Relaxed structures from a DFT study of cyclo[C(CCH2)CCCHCH] adsorbed on Ni/Si-terminated NiSi(111)

They can include metastable forms and reference structures, such as a clean host or a free molecule. Learned potentials proposed many of the starting structures, and made any amorphous part.

A slab (C7H4Ni42Si48), relaxed in rev-vdW-DF2 with the first 51 atoms held:
101
Lattice="12.2077 0 0 -3.6401 9.4845 0 0 0 25" pbc="T T F"
Si 10.925 0.632 6
Si 5.643 3.794 6
Si 0.36 6.955 6
Ni 10.224 2.833 6.214
Ni 4.942 5.995 6.214
Ni -0.341 9.156 6.214
Si 5.426 0.475 6.349
Si 0.144 3.637 6.349
Si 7.069 6.798 6.349
Si 1.746 1.488 6.425
Si 8.671 4.65 6.425
Si 3.389 7.811 6.425
Ni 3.874 2.291 6.56
Ni -1.409 5.453 6.56
Ni 5.516 8.614 6.56
Si 8.455 1.331 6.774
Si 3.172 4.492 6.774
Si -2.11 7.654 6.774
Ni 6.365 2.25 7.511
Ni 1.083 5.412 7.511
Ni 8.008 8.573 7.511
Ni -0.119 1.743 7.78
Ni 6.806 4.905 7.78
Ni 1.523 8.066 7.78
Si 9.998 2.662 8.517
Si 4.716 5.824 8.517
Si -0.567 8.985 8.517
Ni 2.372 1.702 8.731
Ni 9.297 4.863 8.731
Ni 4.015 8.025 8.731
Si 6.102 0.357 8.942
Si 4.499 2.505 8.866
Si 0.82 3.518 8.942
Si -0.783 5.667 8.866
Si 7.745 6.68 8.942
Si 6.142 8.828 8.866
Ni 8.229 1.16 9.077
Ni 2.947 4.321 9.077
Ni -2.336 7.483 9.077
Si 0.603 0.2 9.291
Si 7.528 3.361 9.291
Si 2.246 6.522 9.291
Ni 10.721 1.119 10.028
Ni 5.438 4.28 10.028
Ni 0.156 7.441 10.028
Ni 4.236 0.612 10.296
Ni -1.046 3.773 10.296
Ni 5.879 6.934 10.296
Si 2.147 1.531 11.033
Si 9.072 4.692 11.033
Si 3.789 7.854 11.033
Ni 1.454 3.723 11.216
Ni 8.37 6.869 11.219
Ni 6.704 0.56 11.31
Si 8.854 1.345 11.441
Si 3.578 4.518 11.402
Si -1.7 7.67 11.429
Si 5.172 2.379 11.455
Si -0.118 5.524 11.507
Si 6.837 8.69 11.472
Ni 0.394 0.014 11.588
Ni 7.323 3.163 11.575
Ni 2.015 6.34 11.585
Si 1.284 8.532 11.748
Si -0.299 2.235 11.794
Si 6.589 5.391 11.789
Ni 9.773 3.145 12.558
Ni 4.472 6.299 12.55
Ni -0.835 9.466 12.623
Ni 3.285 2.641 12.846
Ni 4.952 8.926 12.805
Ni -2.024 5.774 12.868
Ni 5.733 2.582 13.639
Si 1.259 3.469 13.619
Si 8.162 6.671 13.613
Ni 0.412 5.696 13.74
Ni 7.349 8.883 13.731
Si 2.94 9.481 13.713
Si 7.902 3.516 13.879
Si 2.545 6.388 13.949
Ni 1.083 8.177 13.923
Si 0.904 0.073 13.986
Ni -0.497 1.897 13.993
Si 4.203 4.412 14.024
Ni 6.364 5.147 13.996
Si -1.125 7.55 14.036
Si 9.556 1.217 14.062
Si 4.13 0.97 14.238
Si -1.103 4.076 14.283
Si 5.781 7.323 14.281
C 6.819 1.401 14.935
C 8.177 1.944 15.186
C 4.58 1.308 16.065
C 6.001 1.676 16.077
C 8.118 2.448 16.547
H 2.694 1.08 17.04
C 3.747 1.358 17.124
C 6.833 2.311 17.053
H 8.956 2.918 17.063
H 6.505 2.667 18.028
H 4.087 1.69 18.11

A slab (C7H4Ni42Si48), relaxed in rev-vdW-DF2 with the first 51 atoms held:
101
Lattice="12.2077 0 0 -3.6401 9.4845 0 0 0 25" pbc="T T F"
Si 10.925 0.632 6
Si 5.643 3.794 6
Si 0.36 6.955 6
Ni 10.224 2.833 6.214
Ni 4.942 5.995 6.214
Ni -0.341 9.156 6.214
Si 5.426 0.475 6.349
Si 0.144 3.637 6.349
Si 7.069 6.798 6.349
Si 1.746 1.488 6.425
Si 8.671 4.65 6.425
Si 3.389 7.811 6.425
Ni 3.874 2.291 6.56
Ni -1.409 5.453 6.56
Ni 5.516 8.614 6.56
Si 8.455 1.331 6.774
Si 3.172 4.492 6.774
Si -2.11 7.654 6.774
Ni 6.365 2.25 7.511
Ni 1.083 5.412 7.511
Ni 8.008 8.573 7.511
Ni -0.119 1.743 7.78
Ni 6.806 4.905 7.78
Ni 1.523 8.066 7.78
Si 9.998 2.662 8.517
Si 4.716 5.824 8.517
Si -0.567 8.985 8.517
Ni 2.372 1.702 8.731
Ni 9.297 4.863 8.731
Ni 4.015 8.025 8.731
Si 6.102 0.357 8.942
Si 4.499 2.505 8.866
Si 0.82 3.518 8.942
Si -0.783 5.667 8.866
Si 7.745 6.68 8.942
Si 6.142 8.828 8.866
Ni 8.229 1.16 9.077
Ni 2.947 4.321 9.077
Ni -2.336 7.483 9.077
Si 0.603 0.2 9.291
Si 7.528 3.361 9.291
Si 2.246 6.522 9.291
Ni 10.721 1.119 10.028
Ni 5.438 4.28 10.028
Ni 0.156 7.441 10.028
Ni 4.236 0.612 10.296
Ni -1.046 3.773 10.296
Ni 5.879 6.934 10.296
Si 2.147 1.531 11.033
Si 9.072 4.692 11.033
Si 3.789 7.854 11.033
Ni 8.367 6.867 11.234
Ni 6.699 0.554 11.301
Ni 1.446 3.74 11.25
Si 8.837 1.322 11.416
Si 3.575 4.518 11.41
Si -1.7 7.66 11.438
Si 5.157 2.374 11.463
Si -0.123 5.53 11.518
Si 6.824 8.687 11.474
Ni 0.395 0.009 11.599
Ni 7.31 3.151 11.555
Ni 2.003 6.334 11.6
Si -0.259 2.227 11.719
Si 6.576 5.389 11.786
Si 1.3 8.535 11.762
Ni 9.819 3.099 12.457
Ni 4.457 6.303 12.554
Ni -0.811 9.45 12.625
Ni 3.272 2.64 12.864
Ni -2.032 5.725 12.873
Ni 4.954 8.951 12.853
Ni 5.751 2.583 13.644
Si 8.156 6.601 13.622
Si 1.222 3.438 13.672
Ni 7.357 8.82 13.718
Si 7.918 3.516 13.809
Ni 0.349 5.609 13.811
Si 3.013 9.474 13.824
Ni -0.414 1.781 13.855
Ni 1.1 8.172 13.935
Si 9.595 1.234 14.002
Si 4.187 4.41 14.037
Ni 6.349 5.122 13.988
Si 2.497 6.338 13.96
Si -1.099 7.504 14.026
Si -2.724 9.408 14.006
Si 4.142 0.984 14.272
Si -1.268 3.952 14.318
Si 5.778 7.292 14.28
C 6.541 1.367 15.087
C 8.784 2.449 15.299
C 5.232 1.513 15.711
C 7.521 2.082 15.923
C 9.86 3.383 15.885
H 9.401 4.259 16.377
H 10.507 2.873 16.616
C 5.438 2.228 16.922
C 6.806 2.555 17.047
H 4.662 2.511 17.632
H 7.232 3.152 17.853

A slab (C7H4Ni42Si48), relaxed in rev-vdW-DF2 with the first 51 atoms held:
101
Lattice="12.2077 0 0 -3.6401 9.4845 0 0 0 25" pbc="T T F"
Si 10.925 0.632 6
Si 5.643 3.794 6
Si 0.36 6.955 6
Ni 10.224 2.833 6.214
Ni 4.942 5.995 6.214
Ni -0.341 9.156 6.214
Si 5.426 0.475 6.349
Si 0.144 3.637 6.349
Si 7.069 6.798 6.349
Si 1.746 1.488 6.425
Si 8.671 4.65 6.425
Si 3.389 7.811 6.425
Ni 3.874 2.291 6.56
Ni -1.409 5.453 6.56
Ni 5.516 8.614 6.56
Si 8.455 1.331 6.774
Si 3.172 4.492 6.774
Si -2.11 7.654 6.774
Ni 6.365 2.25 7.511
Ni 1.083 5.412 7.511
Ni 8.008 8.573 7.511
Ni -0.119 1.743 7.78
Ni 6.806 4.905 7.78
Ni 1.523 8.066 7.78
Si 9.998 2.662 8.517
Si 4.716 5.824 8.517
Si -0.567 8.985 8.517
Ni 2.372 1.702 8.731
Ni 9.297 4.863 8.731
Ni 4.015 8.025 8.731
Si 6.102 0.357 8.942
Si 4.499 2.505 8.866
Si 0.82 3.518 8.942
Si -0.783 5.667 8.866
Si 7.745 6.68 8.942
Si 6.142 8.828 8.866
Ni 8.229 1.16 9.077
Ni 2.947 4.321 9.077
Ni -2.336 7.483 9.077
Si 0.603 0.2 9.291
Si 7.528 3.361 9.291
Si 2.246 6.522 9.291
Ni 10.721 1.119 10.028
Ni 5.438 4.28 10.028
Ni 0.156 7.441 10.028
Ni 4.236 0.612 10.296
Ni -1.046 3.773 10.296
Ni 5.879 6.934 10.296
Si 2.147 1.531 11.033
Si 9.072 4.692 11.033
Si 3.789 7.854 11.033
Ni 6.717 0.531 11.231
Ni 8.365 6.903 11.248
Ni 1.401 3.727 11.347
Si 8.854 1.314 11.415
Si 3.553 4.488 11.422
Si -1.703 7.645 11.421
Si 5.172 2.358 11.463
Si -0.115 5.528 11.527
Si 6.801 8.689 11.505
Ni 7.306 3.156 11.572
Ni 2.026 6.306 11.551
Ni -3.272 9.482 11.602
Si 6.673 5.386 11.731
Si -0.331 2.204 11.798
Si 1.288 8.543 11.781
Ni 9.765 3.107 12.501
Ni 4.559 6.299 12.479
Ni -0.827 9.437 12.546
Ni 3.277 2.586 12.829
Ni -1.995 5.77 12.891
Ni 4.902 8.916 12.873
Si 6.515 0.275 13.625
Ni 5.74 2.482 13.704
Si 8.153 6.595 13.673
Si 2.661 6.742 13.727
Ni 0.494 5.67 13.786
Ni 7.287 8.773 13.781
Si 7.885 3.11 13.944
Si 4.371 4.339 13.866
Ni 6.525 4.961 13.89
Ni -0.491 1.821 14.014
Si 1.362 3.25 14
Ni 1.061 8.275 13.985
Si -2.765 9.439 13.971
Si 9.501 1.213 14.052
Si -1.101 4.016 14.125
Si -1.085 7.549 14.064
Si 4.133 0.969 14.252
Si 5.675 7.158 14.338
C 3.164 5.226 14.973
C 1.818 4.68 15.206
C 3.505 6.154 16.043
C 4.748 6.951 16.03
C 1.393 5.289 16.429
H 0.426 5.126 16.905
C 2.391 6.159 16.916
C 5.247 7.539 17.138
H 6.153 8.148 17.103
H 2.282 6.796 17.794
H 4.774 7.42 18.117

A slab (C7H4Ni42Si48), relaxed in rev-vdW-DF2 with the first 51 atoms held:
101
Lattice="12.2077 0 0 -3.6401 9.4845 0 0 0 25" pbc="T T F"
Si 10.925 0.632 6
Si 5.643 3.794 6
Si 0.36 6.955 6
Ni 10.224 2.833 6.214
Ni 4.942 5.995 6.214
Ni -0.341 9.156 6.214
Si 5.426 0.475 6.349
Si 0.144 3.637 6.349
Si 7.069 6.798 6.349
Si 1.746 1.488 6.425
Si 8.671 4.65 6.425
Si 3.389 7.811 6.425
Ni 3.874 2.291 6.56
Ni -1.409 5.453 6.56
Ni 5.516 8.614 6.56
Si 8.455 1.331 6.774
Si 3.172 4.492 6.774
Si -2.11 7.654 6.774
Ni 6.365 2.25 7.511
Ni 1.083 5.412 7.511
Ni 8.008 8.573 7.511
Ni -0.119 1.743 7.78
Ni 6.806 4.905 7.78
Ni 1.523 8.066 7.78
Si 9.998 2.662 8.517
Si 4.716 5.824 8.517
Si -0.567 8.985 8.517
Ni 2.372 1.702 8.731
Ni 9.297 4.863 8.731
Ni 4.015 8.025 8.731
Si 6.102 0.357 8.942
Si 4.499 2.505 8.866
Si 0.82 3.518 8.942
Si -0.783 5.667 8.866
Si 7.745 6.68 8.942
Si 6.142 8.828 8.866
Ni 8.229 1.16 9.077
Ni 2.947 4.321 9.077
Ni -2.336 7.483 9.077
Si 0.603 0.2 9.291
Si 7.528 3.361 9.291
Si 2.246 6.522 9.291
Ni 10.721 1.119 10.028
Ni 5.438 4.28 10.028
Ni 0.156 7.441 10.028
Ni 4.236 0.612 10.296
Ni -1.046 3.773 10.296
Ni 5.879 6.934 10.296
Si 2.147 1.531 11.033
Si 9.072 4.692 11.033
Si 3.789 7.854 11.033
Ni 1.456 3.736 11.184
Ni 8.371 6.874 11.21
Ni 6.694 0.561 11.339
Si 8.85 1.337 11.449
Si 5.172 2.381 11.441
Si 3.574 4.553 11.377
Si -1.698 7.673 11.432
Si -0.119 5.524 11.522
Si 6.828 8.691 11.475
Ni 0.388 0.023 11.591
Ni 7.314 3.153 11.577
Ni 2.013 6.341 11.576
Si -0.276 2.244 11.781
Si 6.581 5.403 11.786
Si 1.273 8.527 11.779
Ni 9.805 3.143 12.533
Ni -0.833 9.481 12.587
Ni 4.401 6.281 12.668
Ni 3.304 2.676 12.766
Ni 4.947 8.926 12.823
Ni -2.026 5.774 12.883
Si 1.303 3.55 13.565
Si 8.148 6.659 13.597
Ni 5.742 2.593 13.678
Ni 7.361 8.878 13.724
Si 6.587 0.037 13.777
Si 7.955 3.569 13.825
Ni 0.399 5.76 13.768
Si 2.489 6.546 13.929
Si 0.915 0.051 13.999
Si 9.625 1.221 14.044
Ni -0.432 1.913 13.977
Ni 6.341 5.139 13.973
Si -1.148 7.585 14.049
Ni 1.033 8.301 14
Si 4.065 1.041 14.241
Si 4.143 4.324 14.202
Si -1.079 4.077 14.297
Si 5.803 7.32 14.307
C 6.94 1.465 14.941
C 8.301 1.949 15.182
C 4.685 2.244 15.581
C 6.073 2.129 15.906
C 3.923 3.476 15.973
H 2.861 3.317 16.205
C 8.231 2.71 16.423
C 6.914 2.845 16.824
H 4.416 4.049 16.772
H 9.097 3.162 16.907
H 6.567 3.44 17.667

A slab (C7H4Ni42Si48), relaxed in rev-vdW-DF2 with the first 51 atoms held:
101
Lattice="12.2077 0 0 -3.6401 9.4845 0 0 0 25" pbc="T T F"
Si 10.925 0.632 6
Si 5.643 3.794 6
Si 0.36 6.955 6
Ni 10.224 2.833 6.214
Ni 4.942 5.995 6.214
Ni -0.341 9.156 6.214
Si 5.426 0.475 6.349
Si 0.144 3.637 6.349
Si 7.069 6.798 6.349
Si 1.746 1.488 6.425
Si 8.671 4.65 6.425
Si 3.389 7.811 6.425
Ni 3.874 2.291 6.56
Ni -1.409 5.453 6.56
Ni 5.516 8.614 6.56
Si 8.455 1.331 6.774
Si 3.172 4.492 6.774
Si -2.11 7.654 6.774
Ni 6.365 2.25 7.511
Ni 1.083 5.412 7.511
Ni 8.008 8.573 7.511
Ni -0.119 1.743 7.78
Ni 6.806 4.905 7.78
Ni 1.523 8.066 7.78
Si 9.998 2.662 8.517
Si 4.716 5.824 8.517
Si -0.567 8.985 8.517
Ni 2.372 1.702 8.731
Ni 9.297 4.863 8.731
Ni 4.015 8.025 8.731
Si 6.102 0.357 8.942
Si 4.499 2.505 8.866
Si 0.82 3.518 8.942
Si -0.783 5.667 8.866
Si 7.745 6.68 8.942
Si 6.142 8.828 8.866
Ni 8.229 1.16 9.077
Ni 2.947 4.321 9.077
Ni -2.336 7.483 9.077
Si 0.603 0.2 9.291
Si 7.528 3.361 9.291
Si 2.246 6.522 9.291
Ni 10.721 1.119 10.028
Ni 5.438 4.28 10.028
Ni 0.156 7.441 10.028
Ni 4.236 0.612 10.296
Ni -1.046 3.773 10.296
Ni 5.879 6.934 10.296
Si 2.147 1.531 11.033
Si 9.072 4.692 11.033
Si 3.789 7.854 11.033
Ni 1.439 3.72 11.246
Ni 6.705 0.552 11.256
Ni 8.346 6.885 11.287
Si 8.832 1.325 11.399
Si 3.584 4.506 11.427
Si -1.697 7.7 11.377
Si 6.803 8.708 11.448
Ni 0.381 0.005 11.547
Si 5.179 2.371 11.502
Si -0.068 5.535 11.474
Ni 7.314 3.201 11.61
Ni 2.042 6.325 11.596
Si -0.302 2.221 11.813
Si 6.575 5.394 11.776
Si 1.299 8.54 11.808
Ni 9.78 3.096 12.449
Ni 4.455 6.293 12.648
Ni -0.835 9.471 12.606
Ni -1.97 5.768 12.676
Ni 4.917 8.934 12.848
Ni 3.28 2.594 12.857
Si 6.526 0.192 13.647
Si 1.214 3.463 13.647
Ni 5.773 2.472 13.736
Si 8.445 6.886 13.738
Ni 7.375 8.912 13.668
Ni 0.308 5.611 13.799
Si 0.895 0.264 13.878
Ni 6.395 4.962 13.926
Si 9.485 1.225 14.018
Ni -0.593 2.007 14.031
Si 4.205 4.34 14.007
Si 2.465 6.31 13.981
Si -1.134 7.51 13.963
Ni 1.072 8.162 13.997
Si 7.96 3.091 14.056
Si 5.849 7.309 14.216
Si 4.209 0.914 14.259
Si -1.586 4.152 14.337
C 8.07 5.552 15.006
C 8.948 4.382 15.353
C 6.052 6.738 16.021
C 7.123 5.727 16.077
C 8.531 4.01 16.692
H 4.457 7.817 16.938
C 7.456 4.779 17.102
C 5.258 7.085 17.056
H 8.961 3.178 17.252
H 6.908 4.649 18.035
H 5.378 6.647 18.051
